Relaxed structures from a DFT study of interstitial O in amorphous In-Ga oxide (In:Ga = 2:1)

They can include metastable forms and reference structures, such as a clean host or a free molecule. Learned potentials proposed many of the starting structures, and made any amorphous part.

A periodic cell (Ga24In48O109, charge -2), relaxed in HSE06:
181
Lattice="13.2524 0 0 0 13.2524 0 0 0 13.2524" pbc="T T T"
O 9.873 6.768 0.023
O 13.135 0.875 0.117
O 6.611 10.96 0.202
O 10.468 2.166 0.495
Ga 12.236 2.63 0.542
O 11.981 4.565 0.544
Ga 0.526 5.195 0.531
Ga 10.183 5.004 0.665
O 11.713 11.394 0.678
In 4.08 0.195 0.836
O 1.815 3.906 0.76
O 4.868 9.05 0.791
Ga 3.794 7.521 0.916
O 9.418 9.59 0.861
O 1.064 10.141 0.931
O 3.247 11.605 1.101
O 7.414 6.775 1.235
O 8.424 12.776 1.237
Ga 12.38 12.945 1.291
O 2.727 1.631 1.438
O 4.494 5.927 1.459
In 3.718 3.834 1.558
In 9.225 7.77 1.846
O 7.543 2.555 1.903
In 0.732 8.281 1.869
In 9.897 11.322 1.874
O 0.851 6.218 1.999
In 9.296 1.255 2.056
Ga 1.704 11.351 2.115
In 6.538 11.418 2.229
O 12.837 2.444 2.28
O 9.676 5.284 2.399
Ga 6.009 6.513 2.378
O 2.882 8.309 2.359
O 5.383 13.195 2.466
O 11.009 13.218 2.54
O 11.306 7.76 2.604
O 0.492 12.721 2.589
In 1.349 1.526 3.052
O 4.731 3.099 3.163
O 8.198 10.725 3.204
O 5.681 7.984 3.439
In 6.252 1.589 3.488
In 8.234 4.277 3.51
Ga 4.155 9.138 3.452
O 0.26 9.316 3.631
O 5.142 10.7 3.631
O 10.022 2.607 3.695
O 6.371 5.258 3.673
O 10.918 10.739 3.715
O 2.502 10.946 3.667
Ga 11.859 2.899 3.801
Ga 11.717 9.088 3.84
In 1.113 5.202 3.858
O 8.84 7.628 3.868
O 8.366 0.4 4.017
In 10.789 6.2 4.049
O 1.764 3.29 4.096
O 12.268 4.669 4.106
In 3.959 12.375 4.291
Ga 4.825 4.456 4.445
O 3.373 5.601 4.371
In 12.117 12.548 4.361
O 2.59 0.71 4.493
O 12.592 1.423 4.733
O 7.41 2.839 4.763
In 9.042 11.572 4.843
In 7.196 8.151 4.888
O 5.354 0.463 5.06
Ga 8.931 1.83 5.064
O 0.878 6.83 5.072
O 9.383 5.109 5.157
O 3.495 8.804 5.211
O 11.374 7.934 5.31
In 1.502 10.115 5.282
O 13.072 11.271 5.72
In 2.774 2.38 5.781
O 10.555 12.611 5.772
In 2.795 6.899 5.904
O 4.546 3.482 5.965
O 9.015 9.834 6.215
O 3.203 11.451 6.195
O 6.998 6.515 6.293
O 6.392 9.416 6.253
O 8.082 12.209 6.635
In 6.312 0.022 6.727
Ga 8.685 5.81 6.659
Ga 10.3 8.651 6.688
In 12.856 1.679 6.806
O 9.463 1.795 6.786
In 13.117 7.488 6.801
In 4.463 9.871 6.792
O 1.456 8.854 6.992
O 0.928 0.184 7.126
O 1.226 3.07 7.102
O 11.92 3.405 7.331
Ga 7.522 10.498 7.301
Ga 9.825 0.049 7.359
O 4.104 6.685 7.507
O 9.371 7.315 7.516
O 1.546 5.931 7.572
O 5.661 11.554 7.632
O 3.461 1.466 7.686
O 11.82 8.975 7.661
In 12.781 11.94 7.702
Ga 0.134 4.594 7.79
O 12.109 5.993 7.758
Ga 5.886 6.425 7.766
In 2.756 12.743 7.753
O 6.663 1.602 7.856
O 11.57 0.449 8.023
In 5.099 2.975 7.952
O 9.204 4.823 8.153
O 6.264 4.707 8.315
In 10.281 2.995 8.43
O 3.453 4.006 8.758
Ga 2.968 5.822 8.832
O 3.981 9.638 8.787
O 1.303 11.387 8.764
In 1.833 9.406 9.032
O 9.03 13.164 9.033
O 7.456 10.128 9.074
O 11.35 11.136 9.061
In 1.992 2.576 9.165
In 10.544 6.222 9.156
O 6.224 7.536 9.173
O 0.592 4.139 9.532
Ga 11.624 9.374 9.5
In 5.411 11.057 9.682
O 3.652 12.558 9.706
In 7.421 1.101 9.758
O 8.702 2.748 9.783
In 7.687 4.557 9.752
O 2.438 7.581 9.819
In 8.072 8.284 9.809
O 10.225 8.217 9.903
O 5.574 2.345 10.135
O 0.936 1.018 10.183
O 0.023 8.878 10.155
O 11.025 3.818 10.359
In 10.484 12.451 10.361
O 4.003 5.832 10.451
O 8.569 6.287 10.511
In 4.577 7.817 10.526
O 6.311 12.737 10.612
O 11.937 6.233 10.732
In 1.715 12.331 10.715
In 4.493 0.79 11.015
O 11.021 1.044 11.046
Ga 12.727 4.479 10.952
O 3.032 2.613 11.094
In 4.593 4.034 11.128
Ga 12.782 0.914 11.416
In 1.108 7.464 11.44
O 4.905 9.845 11.38
O 12.889 12.232 11.355
O 1.811 10.406 11.508
O 6.657 4.452 11.598
In 9.808 2.635 11.71
O 11.093 9.721 11.706
O 7.963 9.019 11.806
O 9.155 11.787 11.801
O 8.034 1.465 11.986
O 0.778 5.516 12.021
In 11.232 7.642 12.02
O 13.116 2.872 12.065
O 5.936 7.433 12.13
O 2.837 0.203 12.26
Ga 9.361 10.071 12.341
In 7.618 6.187 12.449
In 12.984 10.405 12.488
In 7.408 12.73 12.57
In 1.878 2.142 12.746
O 2.772 7.917 12.704
Ga 6.22 9.242 12.688
O 5.651 0.76 12.899
O 8.881 4.245 12.884
In 3.244 10.048 12.941
O 13.042 8.159 13.021
In 6.826 2.774 13.124
O 4.829 3.385 13.172
